Relaxed structures: Fm-3m NaF(100) on I41/a AgTcO4(001)

5 cells of NaF(100) on 2 of AgTcO4(001), with [031] along [110]; the film is strained by +2.8% and +2.8% in the plane and −0.8% along its normal. The learned potential PET-MAD placed the film on the substrate, for up to three pairs of terminations. DFT then relaxed up to 6 Å on each side of the interface, with the rest of the substrate held and the rest of the film rigid, and the same atoms of each slab alone.

The interface (16 Ag, 40 F, 40 Na, 64 O and 16 Tc atoms), relaxed in r2SCAN+rVV10:
176
Lattice="5.2266 5.2266 0 -5.2266 5.2266 0 0 0 53.76" pbc="T T F"
O -3.767 4.388 6.745
O 1.46 4.388 6.745
O -1.469 6.066 6.745
O 3.758 6.066 6.745
Tc -2.617 5.226 7.694
Tc 2.61 5.226 7.694
Ag -0.005 2.612 7.827
Ag -0.005 7.839 7.827
O -1.791 4.027 8.644
O 3.436 4.027 8.644
O -3.442 6.427 8.64
O 1.785 6.427 8.64
O -0.779 1.225 9.733
O 0.774 4.006 9.727
O -0.779 6.452 9.733
O 0.774 9.233 9.727
Ag 2.609 2.612 10.609
Ag 2.609 7.839 10.609
Tc -0.001 0.001 10.672
Tc -0.001 5.227 10.672
O -1.218 4.471 11.633
O 4.009 4.471 11.633
O -4.007 5.981 11.631
O 1.219 5.981 11.631
O -1.227 1.883 12.618
O 1.227 3.343 12.618
O -1.227 7.11 12.618
O 1.227 8.57 12.618
Tc 0 2.613 13.585
Ag -2.613 5.227 13.585
Ag 2.613 5.227 13.585
Tc 0 7.84 13.585
O 0.73 1.387 14.551
O -0.73 3.84 14.551
O 0.73 6.613 14.551
O -0.73 9.067 14.551
O -3.343 3.84 15.48
O 1.883 3.84 15.48
O -1.883 6.613 15.48
O 3.343 6.613 15.48
Ag 0 0 16.446
Tc -2.613 2.613 16.446
Tc 2.613 2.613 16.446
Ag 0 5.227 16.446
O 1.387 1.883 17.412
O -1.387 3.343 17.412
O 1.387 7.11 17.412
O -1.387 8.57 17.412
O -3.84 4.497 18.341
O 1.387 4.497 18.341
O -1.387 5.957 18.341
O 3.84 5.957 18.341
Ag 0 2.613 19.307
Tc -2.613 5.227 19.307
Tc 2.613 5.227 19.307
Ag 0 7.84 19.307
O -1.883 4 20.273
O 3.343 4 20.273
O -3.343 6.453 20.273
O 1.883 6.453 20.273
O -0.73 1.227 21.203
O 0.73 4 21.203
O -0.73 6.453 21.203
O 0.73 9.226 21.203
Tc 0 0 22.169
Ag -2.613 2.613 22.169
Ag 2.613 2.613 22.169
Tc 0 5.227 22.169
O -1.227 4.497 23.135
O 4 4.497 23.135
O -4 5.957 23.135
O 1.227 5.957 23.135
O 1.202 3.345 24.145
O -1.228 7.083 24.076
O 1.252 8.592 24.073
O -1.198 1.895 24.158
Ag 2.617 5.187 24.984
Tc 0.022 7.823 25.018
Tc 0.02 2.597 25.151
Ag -2.569 5.195 25.155
O 0.77 6.606 25.97
O -0.716 9.02 26.005
O 0.797 1.339 26.067
O -0.732 3.796 26.152
O 1.947 3.803 26.859
O 3.312 6.475 26.854
O -3.469 3.709 27.184
O -1.695 6.614 27.2
Tc 2.408 7.502 27.911
Tc -2.404 8.009 27.935
Ag 0.181 0.212 28.045
Ag -0.244 4.752 28.409
O 1.218 6.588 28.756
O -1.247 8.963 28.792
O 1.627 2.167 29.002
O -1.629 2.843 29.008
F -0.429 4.391 30.883
F 0.434 0.999 31.142
Na -2.652 5.306 31.123
Na 0.586 6.423 31.132
Na -0.585 9.396 31.147
Na -1.578 2.094 31.179
Na 1.574 3.172 31.153
F 2.601 5.265 31.191
F -1.571 7.311 31.194
F 1.578 8.479 31.164
Na 0.512 1.07 33.404
F -1.553 2.182 33.403
F 1.533 3.179 33.396
Na -0.514 4.271 33.369
F -2.601 5.276 33.399
Na 2.612 5.278 33.42
F 0.533 6.332 33.411
Na -1.571 7.363 33.425
Na 1.562 8.432 33.416
F -0.539 9.446 33.431
F 0.523 1.096 35.674
Na -1.562 2.155 35.672
Na 1.559 3.19 35.672
F -0.52 4.245 35.665
Na -2.61 5.28 35.676
F 2.614 5.285 35.678
Na 0.525 6.33 35.679
F -1.574 7.371 35.682
F 1.57 8.42 35.681
Na -0.525 9.46 35.686
Na 0.523 1.102 37.945
F -1.567 2.147 37.945
F 1.568 3.193 37.945
Na -0.522 4.238 37.945
F -2.613 5.283 37.945
Na 2.614 5.283 37.945
F 0.523 6.329 37.945
Na -1.567 7.374 37.945
Na 1.568 8.419 37.945
F -0.522 9.465 37.945
F 0.523 1.102 40.2
Na -1.567 2.147 40.2
Na 1.568 3.193 40.2
F -0.522 4.238 40.2
Na -2.613 5.283 40.2
F 2.614 5.283 40.2
Na 0.523 6.329 40.2
F -1.567 7.374 40.2
F 1.568 8.419 40.2
Na -0.522 9.465 40.2
Na 0.523 1.102 42.455
F -1.567 2.147 42.455
F 1.568 3.193 42.455
Na -0.522 4.238 42.455
F -2.613 5.283 42.455
Na 2.614 5.283 42.455
F 0.523 6.329 42.455
Na -1.567 7.374 42.455
Na 1.568 8.419 42.455
F -0.522 9.465 42.455
F 0.526 1.107 44.724
Na -1.564 2.153 44.728
Na 1.572 3.199 44.728
F -0.519 4.243 44.724
Na -2.609 5.289 44.728
F 2.617 5.289 44.724
Na 0.527 6.335 44.728
F -1.564 7.379 44.724
F 1.572 8.425 44.724
Na -0.519 9.47 44.728
Na 0.521 1.101 46.983
F -1.569 2.147 47.014
F 1.567 3.193 47.014
Na -0.524 4.237 46.983
F -2.614 5.283 47.014
Na 2.612 5.283 46.983
F 0.522 6.329 47.014
Na -1.569 7.373 46.983
Na 1.567 8.418 46.983
F -0.524 9.465 47.014

The strained slab of Fm-3m NaF(100) alone (40 F and 40 Na atoms), relaxed in r2SCAN+rVV10:
80
Lattice="5.2266 5.2266 0 -5.2266 5.2266 0 0 0 30.24" pbc="T T F"
F 0.529 1.102 7.186
Na -1.561 2.145 7.203
Na 1.573 3.192 7.202
F -0.517 4.237 7.185
Na -2.607 5.282 7.201
F 2.619 5.282 7.185
Na 0.53 6.329 7.202
F -1.561 7.373 7.185
F 1.574 8.418 7.185
Na -0.518 9.461 7.203
Na 0.527 1.1 9.461
F -1.563 2.147 9.464
F 1.574 3.193 9.464
Na -0.518 4.238 9.46
F -2.608 5.283 9.464
Na 2.618 5.282 9.461
F 0.528 6.328 9.464
Na -1.564 7.372 9.461
Na 1.574 8.419 9.461
F -0.517 9.464 9.464
F 0.529 1.103 11.733
Na -1.562 2.147 11.733
Na 1.573 3.192 11.733
F -0.517 4.238 11.732
Na -2.608 5.283 11.733
F 2.619 5.284 11.733
Na 0.529 6.328 11.733
F -1.562 7.374 11.733
F 1.574 8.42 11.733
Na -0.517 9.463 11.733
Na 0.528 1.103 14.002
F -1.562 2.148 14.002
F 1.574 3.194 14.002
Na -0.517 4.239 14.002
F -2.608 5.284 14.002
Na 2.619 5.284 14.002
F 0.528 6.329 14.002
Na -1.562 7.375 14.002
Na 1.574 8.42 14.002
F -0.517 9.465 14.002
F 0.528 1.103 16.257
Na -1.562 2.148 16.257
Na 1.574 3.194 16.257
F -0.517 4.239 16.257
Na -2.608 5.284 16.257
F 2.619 5.284 16.257
Na 0.528 6.329 16.257
F -1.562 7.375 16.257
F 1.574 8.42 16.257
Na -0.517 9.465 16.257
Na 0.528 1.103 18.512
F -1.562 2.148 18.512
F 1.574 3.194 18.512
Na -0.517 4.239 18.512
F -2.608 5.284 18.512
Na 2.619 5.284 18.512
F 0.528 6.329 18.512
Na -1.562 7.375 18.512
Na 1.574 8.42 18.512
F -0.517 9.465 18.512
F 0.531 1.108 20.781
Na -1.559 2.154 20.785
Na 1.577 3.199 20.785
F -0.514 4.244 20.781
Na -2.604 5.29 20.785
F 2.622 5.29 20.781
Na 0.532 6.335 20.785
F -1.559 7.38 20.781
F 1.577 8.425 20.781
Na -0.513 9.471 20.785
Na 0.526 1.102 23.04
Na -0.519 4.238 23.04
Na 2.617 5.283 23.04
Na -1.564 7.374 23.04
Na 1.572 8.419 23.04
F -1.564 2.148 23.071
F 1.572 3.194 23.071
F -2.609 5.284 23.071
F 0.527 6.329 23.071
F -0.518 9.466 23.071
